Relaxed structures from a DFT study of an O vacancy near the interface of SiO2 on the polar faces of 4H-SiC

They can include metastable forms and reference structures, such as a clean host or a free molecule. Learned potentials proposed many of the starting structures, and made any amorphous part.

A periodic cell (C182H16O125Si240, charge +1, net moment 1 μB), relaxed in HSE06:
563
Lattice="10.6704 11.089 0 -11.524 11.089 0 -0.8096 0.6209 25.9901" pbc="T T T"
C 4.051 4.636 0.518
C 3.632 15.72 0.512
C -7.931 7.626 0.641
C 3.162 7.626 0.638
C 0.963 5.301 0.735
C -4.946 6.864 0.716
C 6.15 6.862 0.714
C -2.832 9.034 0.715
C 8.269 9.029 0.714
C -3.567 12.139 0.743
C 7.532 12.134 0.743
C -6.605 12.73 0.674
C 4.508 12.719 0.654
C 0.542 16.389 0.733
C 1.88 2.382 0.78
C -1.089 3.052 0.803
C -1.919 6.068 0.821
C 0.177 8.291 0.817
C -5.797 9.821 0.794
C 5.302 9.815 0.792
C -8.786 10.559 0.778
C 2.314 10.562 0.771
C -0.676 11.205 0.781
C 10.419 11.201 0.782
C 1.458 13.47 0.773
C -1.512 14.142 0.802
C -4.497 14.979 0.79
C 6.602 14.979 0.792
C -2.342 17.156 0.814
C -0.247 19.377 0.818
Si 2.744 5.854 1.182
Si 3.2 13.985 1.24
Si 2.324 16.94 1.179
Si -6.224 8.088 1.344
Si 4.871 8.086 1.341
Si -4.069 10.33 1.284
Si 7.03 10.326 1.281
Si -7.908 13.991 1.255
Si -5.794 16.218 1.303
Si 5.306 16.219 1.304
Si 0.6 3.58 1.399
Si -2.365 4.32 1.404
Si -0.232 6.586 1.447
Si -3.249 7.324 1.36
Si 1.889 8.821 1.353
Si -1.122 9.502 1.387
Si -7.07 11.044 1.377
Si 4.032 11.042 1.37
Si -10.071 11.751 1.396
Si 1.029 11.752 1.393
Si -4.934 13.266 1.363
Si 6.167 13.264 1.361
Si 0.178 14.669 1.397
Si -2.791 15.408 1.399
Si -0.655 17.672 1.446
Si -3.674 18.408 1.357
Si 1.465 19.906 1.358
Si -1.546 20.587 1.388
Si -1.896 12.456 1.51
Si 9.201 12.454 1.51
C 2.747 5.843 3.132
C 2.323 16.931 3.131
C -3.224 7.32 3.242
C -6.222 8.073 3.226
C 4.875 8.072 3.223
C 1.902 8.806 3.239
C -4.066 10.314 3.201
C 7.032 10.312 3.197
C 4.033 11.036 3.247
C -4.933 13.24 3.248
C 6.165 13.24 3.245
C -7.908 13.989 3.177
C 3.193 13.986 3.168
C -5.8 16.2 3.203
C 5.298 16.201 3.203
C -3.65 18.407 3.239
C 1.477 19.893 3.243
C 0.615 3.609 3.275
C -2.365 4.357 3.274
C -0.225 6.572 3.299
C -1.101 9.522 3.268
C -7.065 11.036 3.254
C -10.058 11.756 3.273
C 1.04 11.757 3.27
C -1.925 12.477 3.343
C 9.173 12.477 3.343
C 0.191 14.697 3.273
C -2.79 15.445 3.271
C -0.649 17.659 3.298
C -1.526 20.609 3.268
Si 2.337 4.127 3.828
Si 4.445 6.341 3.825
Si -4.508 8.573 3.841
Si 6.59 8.571 3.835
Si -6.217 14.476 3.849
Si 4.881 14.476 3.847
Si 1.914 15.214 3.825
Si 4.019 17.43 3.828
Si 0.208 1.895 3.928
Si -0.656 4.844 3.898
Si -3.663 5.595 3.859
Si 1.494 7.073 3.854
Si -1.519 7.805 3.893
Si -7.493 9.307 3.872
Si 3.604 9.307 3.866
Si 0.615 10.027 3.884
Si 8.724 10.749 3.902
Si -2.374 10.751 3.905
Si -5.356 11.518 3.869
Si 5.742 11.518 3.863
Si -8.342 12.268 3.865
Si 2.756 12.268 3.859
Si -0.218 12.985 3.926
Si -3.228 13.722 3.896
Si 7.869 13.722 3.895
Si -1.081 15.932 3.897
Si -4.089 16.683 3.856
Si 1.07 18.159 3.856
Si -1.943 18.891 3.891
Si 0.19 21.113 3.886
C 2.343 4.125 5.737
C 4.453 6.342 5.728
C 1.493 7.073 5.749
C -4.508 8.566 5.74
C 6.591 8.565 5.734
C -6.212 14.468 5.748
C 4.885 14.47 5.746
C 1.917 15.214 5.736
C -4.082 16.683 5.748
C 4.026 17.432 5.732
C 0.201 1.896 5.8
C -0.655 4.849 5.775
C -3.656 5.596 5.75
C -1.514 7.807 5.774
C -7.49 9.304 5.766
C 3.607 9.304 5.759
C 0.62 10.03 5.777
C -2.375 10.755 5.785
C 8.725 10.753 5.781
C -5.355 11.506 5.761
C 5.743 11.505 5.754
C -8.34 12.261 5.766
C 2.757 12.262 5.761
C -0.227 12.986 5.8
C -3.228 13.72 5.776
C 7.87 13.72 5.774
C -1.082 15.937 5.775
C 1.068 18.161 5.751
C -1.937 18.895 5.772
C 0.196 21.117 5.779
Si 0.64 3.628 6.38
Si -2.37 4.361 6.372
Si 2.763 5.842 6.378
Si -0.216 6.578 6.368
Si -3.234 7.328 6.363
Si -6.212 8.066 6.372
Si 4.886 8.066 6.362
Si 1.907 8.798 6.384
Si -1.087 9.531 6.399
Si -4.082 10.277 6.398
Si 7.017 10.277 6.389
Si -7.06 11.025 6.392
Si 4.037 11.027 6.384
Si -10.042 11.756 6.404
Si 1.055 11.757 6.401
Si -1.945 12.483 6.387
Si 9.152 12.483 6.384
Si -4.938 13.226 6.38
Si 6.159 13.226 6.375
Si -7.911 13.981 6.386
Si 3.186 13.982 6.385
Si 0.215 14.717 6.381
Si -2.796 15.449 6.373
Si -5.794 16.198 6.355
Si 5.302 16.2 6.36
Si 2.337 16.932 6.383
Si -0.64 17.666 6.37
Si -3.657 18.416 6.356
Si 1.482 19.885 6.39
Si -1.512 20.619 6.397
C -0.21 6.582 8.245
C -3.234 7.333 8.239
C -5.795 16.199 8.239
C 5.301 16.201 8.244
C -0.633 17.67 8.246
C -3.655 18.421 8.231
C 0.648 3.627 8.258
C -2.364 4.358 8.251
C 2.762 5.839 8.276
C -6.208 8.064 8.268
C 4.891 8.063 8.257
C -9.186 8.796 8.281
C 1.909 8.797 8.274
C -1.084 9.536 8.283
C -4.081 10.281 8.291
C 7.019 10.281 8.28
C -7.059 11.021 8.29
C 4.037 11.023 8.28
C -10.041 11.758 8.294
C 1.054 11.76 8.291
C -1.945 12.479 8.26
C 9.153 12.479 8.255
C -4.94 13.216 8.265
C 6.157 13.216 8.257
C -7.907 13.974 8.287
C 3.188 13.975 8.284
C 0.221 14.716 8.26
C -2.791 15.445 8.254
C 2.336 16.93 8.282
C -1.508 20.624 8.281
Si -1.055 3.105 8.844
Si -1.933 6.115 8.821
Si -1.479 14.193 8.849
Si -4.53 14.947 8.836
Si 6.567 14.947 8.832
Si -2.354 17.203 8.819
Si 1.054 5.346 8.902
Si -4.931 6.831 8.888
Si -7.905 7.564 8.916
Si 3.191 7.564 8.897
Si 0.199 8.3 8.893
Si -2.799 9.046 8.903
Si -5.785 9.783 8.923
Si 5.314 9.787 8.902
Si -8.761 10.521 8.914
Si 2.335 10.524 8.904
Si -11.758 11.265 8.904
Si -0.661 11.266 8.906
Si -3.646 12.007 8.917
Si 7.451 12.008 8.908
Si -6.638 12.739 8.938
Si 4.459 12.743 8.931
Si -9.611 13.489 8.92
Si 1.487 13.49 8.923
Si -7.486 15.697 8.909
Si 3.61 15.696 8.917
Si 0.631 16.433 8.911
Si -5.351 17.917 8.867
Si -0.224 19.389 8.899
Si -3.222 20.135 8.893
C -1.041 3.091 10.704
C -1.931 6.12 10.67
C -1.466 14.179 10.711
C -4.538 14.94 10.694
C 6.56 14.936 10.682
C -2.351 17.206 10.667
C 1.055 5.341 10.815
C -4.927 6.828 10.785
C -7.899 7.565 10.822
C 3.199 7.564 10.802
C 0.197 8.293 10.783
C -2.798 9.045 10.798
C -5.783 9.782 10.828
C 5.318 9.786 10.804
C -8.764 10.522 10.803
C 2.334 10.524 10.792
C -11.76 11.273 10.796
C -0.663 11.272 10.799
C -3.641 12.012 10.831
C 7.457 12.013 10.817
C -9.611 13.498 10.826
C 1.486 13.495 10.83
C -7.479 15.698 10.823
C 3.616 15.695 10.824
C 0.631 16.427 10.822
C -5.342 17.914 10.761
C -0.227 19.382 10.79
C -3.221 20.134 10.788
C -6.638 12.738 10.869
C 4.459 12.741 10.86
Si -2.362 4.353 11.085
Si -2.783 15.442 11.089
Si -1.506 1.423 11.446
Si 0.604 3.617 11.444
Si -5.322 5.091 11.386
Si 2.765 5.842 11.429
Si -0.256 6.561 11.389
Si -3.212 7.298 11.385
Si 4.919 8.056 11.401
Si -9.194 8.796 11.416
Si 1.9 8.798 11.39
Si -1.08 9.541 11.391
Si -4.073 10.279 11.441
Si 7.028 10.282 11.42
Si -10.047 11.761 11.401
Si 1.051 11.762 11.403
Si -4.914 13.252 11.449
Si 6.184 13.254 11.443
Si -5.747 16.191 11.376
Si -0.675 17.648 11.394
Si -3.627 18.387 11.367
Si -1.503 20.63 11.389
Si -6.191 8.057 11.464
Si -7.07 10.994 11.479
Si 4.03 11.002 11.454
Si -1.93 12.513 11.455
Si -7.918 13.986 11.488
Si 3.178 13.988 11.499
Si 0.183 14.705 11.458
Si 2.344 16.929 11.454
C -2.354 4.336 12.809
C -2.778 15.425 12.814
C -5.274 5.077 13.266
C -0.28 6.529 13.294
C -3.192 7.266 13.281
C 4.95 8.046 13.328
C -9.212 8.793 13.291
C 1.893 8.79 13.264
C -1.071 9.552 13.262
C -4.071 10.281 13.332
C 7.028 10.279 13.309
C -10.042 11.765 13.259
C 1.059 11.756 13.262
C -5.703 16.193 13.292
C -0.703 17.616 13.296
C -3.607 18.355 13.262
C -1.5 20.644 13.261
C -1.511 1.448 13.424
C 0.564 3.621 13.394
C 2.784 5.855 13.356
C -6.172 8.051 13.407
C -7.071 10.978 13.404
C 4.035 10.978 13.379
C -1.933 12.537 13.437
C -4.899 13.275 13.388
C 6.2 13.264 13.377
C 0.143 14.703 13.417
C 2.364 16.942 13.359
C -7.935 14.01 13.458
C 3.161 14.001 13.466
Si -0.902 4.788 13.837
Si -3.456 5.432 13.787
Si 4.54 6.32 13.827
Si -1.5 7.811 13.843
Si -1.317 15.877 13.842
Si -3.86 16.533 13.79
Si -1.916 18.901 13.839
Si -2.736 2.878 13.867
Si -6.535 6.293 13.923
Si 1.417 7.078 13.879
Si 6.687 8.527 13.912
Si 3.594 9.209 13.912
Si -10.471 10.043 13.878
Si 0.631 10.035 13.872
Si -2.36 10.769 13.931
Si 8.735 10.77 13.92
Si -3.157 13.969 13.874
Si -6.174 14.511 13.936
Si 1.004 18.157 13.893
Si 0.227 1.867 13.983
Si 2.24 4.175 14.018
Si -4.428 8.523 13.961
Si -7.536 9.21 14.034
Si -5.35 11.518 13.968
Si 5.755 11.518 13.956
Si -8.359 12.228 13.956
Si 2.74 12.225 13.961
Si -0.19 12.945 14.003
Si 4.927 14.5 13.959
Si 1.825 15.281 14.044
C -2.371 4.402 15.127
C -2.793 15.5 15.132
H 1.297 7.163 15.333
H 0.839 18.231 15.34
O -1.552 7.934 15.474
O 3.507 8.77 15.526
O -10.427 10.216 15.522
O 0.718 10.156 15.518
O 8.711 10.494 15.55
O -2.006 19.021 15.471
O 0.428 1.659 15.644
O 1.973 4.443 15.641
O -6.297 6.154 15.551
O 6.963 8.536 15.557
O -4.097 8.56 15.591
O -2.347 10.503 15.561
O 5.64 11.519 15.573
O -5.458 11.551 15.585
O -8.571 12.124 15.585
O 2.545 12.068 15.591
O 5.093 14.712 15.588
O -6.002 14.824 15.563
O 4.681 6.321 15.657
O -7.769 8.937 15.651
O 0.022 12.689 15.661
O 1.561 15.572 15.657
Si -2.601 8.994 16.127
Si -3.065 20.075 16.112
H -2.387 4.441 16.212
Si -9.995 11.634 16.211
Si 1.127 11.571 16.226
H -2.805 15.543 16.218
Si 3.772 7.574 16.545
Si 4.758 15.994 16.519
Si -6.351 15.99 16.579
H -0.711 1.771 17.074
Si 2.356 5.048 17.088
O 2.53 6.681 17.059
Si -8.027 8.246 17.112
Si 5.775 11.84 17.137
H -1.136 12.859 17.08
Si 1.97 16.223 17.093
O 2.017 17.837 17.087
Si -5.311 11.845 17.151
O 7.021 12.84 17.333
O -4.079 12.869 17.337
O -7.672 15.596 17.385
O 3.447 15.65 17.397
O -4.835 5.259 17.662
O 4.658 8.066 17.744
O -2.337 8.94 17.694
O -6.643 12.586 17.726
O 4.449 12.572 17.718
O -5.31 16.439 17.698
O -2.843 20.02 17.684
O -6.577 8.196 17.808
O 1.259 11.382 17.823
O -9.869 11.502 17.81
O -1.079 1.56 17.94
O -5.056 10.417 17.874
O 6.013 10.397 17.86
O -1.505 12.677 17.952
O -9.031 9.1 18.052
O 1.474 4.566 18.333
O 1.075 15.681 18.326
Si 8.177 13.244 18.388
Si -2.924 13.255 18.4
O -2.399 3.778 18.511
O -2.858 14.882 18.526
O -2.161 6.486 18.732
Si -5.533 9.075 18.652
Si 5.554 9.071 18.654
O -2.634 17.578 18.72
Si -2.714 7.996 18.946
Si -9.619 10.328 18.928
O -4.324 8.082 19.04
Si -3.154 19.094 18.965
Si 1.33 10.356 19.121
Si -6.981 13.309 19.139
Si 4.103 13.297 19.129
O 6.767 8.14 19.164
Si -5.237 5.022 19.255
O -8.538 13.71 19.288
O 2.541 13.683 19.263
Si -5.668 16.141 19.315
O -6.056 14.587 19.403
O 5.031 14.56 19.428
Si -2.42 5.07 19.491
Si -2.848 16.171 19.506
Si 1.448 14.799 19.648
Si 1.867 3.705 19.678
H -6.284 5.926 19.72
O -0.354 21.132 19.656
O -0.121 10.361 19.829
O -3.349 12.549 19.792
O 7.761 12.542 19.784
H -6.73 17.025 19.783
O 4.649 9.51 19.891
O -6.232 9.557 20.011
O -3.894 5.216 20.138
O -8.582 10.671 20.142
O 0.521 2.998 20.213
O 4.51 12.211 20.244
O 0.087 14.104 20.184
O -4.32 16.327 20.173
O -2.062 8.617 20.27
O 2.406 10.719 20.317
O -6.558 12.251 20.265
O -2.439 19.687 20.262
O -1.321 4.847 20.645
O -1.743 15.953 20.649
Si -7.042 10.772 20.673
Si 3.996 10.755 20.68
Si -1.41 20.789 20.827
O 2.412 4.683 20.873
Si -1.13 9.753 20.927
O 2.008 15.736 20.873
Si -0.526 3.603 21.309
O 9.258 10.978 21.323
Si -2.927 12.298 21.327
Si 8.254 12.251 21.289
Si -0.946 14.693 21.295
O -2.061 10.944 21.489
O -1.997 13.565 21.736
O -1.561 2.463 21.75
O 1.033 6.722 21.77
O 0.638 17.78 21.768
O -0.293 9.029 22.107
O -0.64 20.104 22.073
Si 1.638 5.272 22.183
O 4.573 10.635 22.186
O -6.608 10.713 22.228
O 6.928 12.022 22.206
O -4.276 12.169 22.223
Si 1.234 16.327 22.178
O 0.406 4.234 22.494
O -0.013 15.305 22.487
Si 0.171 7.648 22.781
Si -0.218 18.72 22.77
Si 5.632 11.515 23.059
Si -5.512 11.559 23.089
O -1.137 6.787 23.23
O -1.543 17.883 23.224
O 2.527 5.52 23.509
O 2.115 16.567 23.512
O 4.771 12.634 23.811
O -6.343 12.645 23.906
O -2.269 4.457 24.127
O 1.132 7.935 24.055
O -2.691 15.554 24.128
O 0.731 19.003 24.053
O -7.442 14.792 24.241
O 3.72 14.787 24.246
O -1.346 2.028 24.343
O -6.023 6.001 24.326
O -7.161 8.197 24.289
O 3.924 8.184 24.287
O -4.424 8.252 24.308
O -4.92 10.658 24.273
O 6.165 10.654 24.303
O -1.775 13.121 24.336
O -6.459 17.082 24.328
O -4.858 19.336 24.303
O -8.722 10.123 24.356
O 2.381 10.125 24.35
O -2.382 10.374 24.375
O -11.11 11.235 24.357
O -0.003 11.257 24.352
O -8.936 12.685 24.402
O 2.194 12.682 24.385
O -2.82 21.463 24.36
Si -1.514 5.872 24.499
Si -1.93 16.969 24.493
Si -7.86 16.271 24.62
Si 3.26 16.258 24.618
Si -5.782 7.52 24.84
Si 5.308 7.515 24.838
Si -8.655 8.569 24.783
Si 2.432 8.57 24.78
Si -3.786 9.68 24.85
Si -7.487 13.306 24.792
Si 3.656 13.288 24.757
Si 7.309 9.671 24.852
Si -9.613 11.321 24.929
Si 1.496 11.33 24.92
Si -1.467 11.632 24.911
Si 9.624 11.625 24.912
Si -2.307 3.12 25.071
Si -2.73 14.214 25.07
O -0.104 5.668 25.315
O -0.524 16.756 25.313
O -2.553 6.757 25.379
O -4.08 13.237 25.36
O 7.01 13.235 25.357
O -2.967 17.857 25.373
H 0.991 3.012 25.676
H -0.653 8.867 25.713
H 4.463 10.448 25.689
H -6.637 10.455 25.691
H 0.565 14.099 25.669
H -5.277 15.586 25.686
H 5.824 15.589 25.688
H -1.074 19.953 25.714
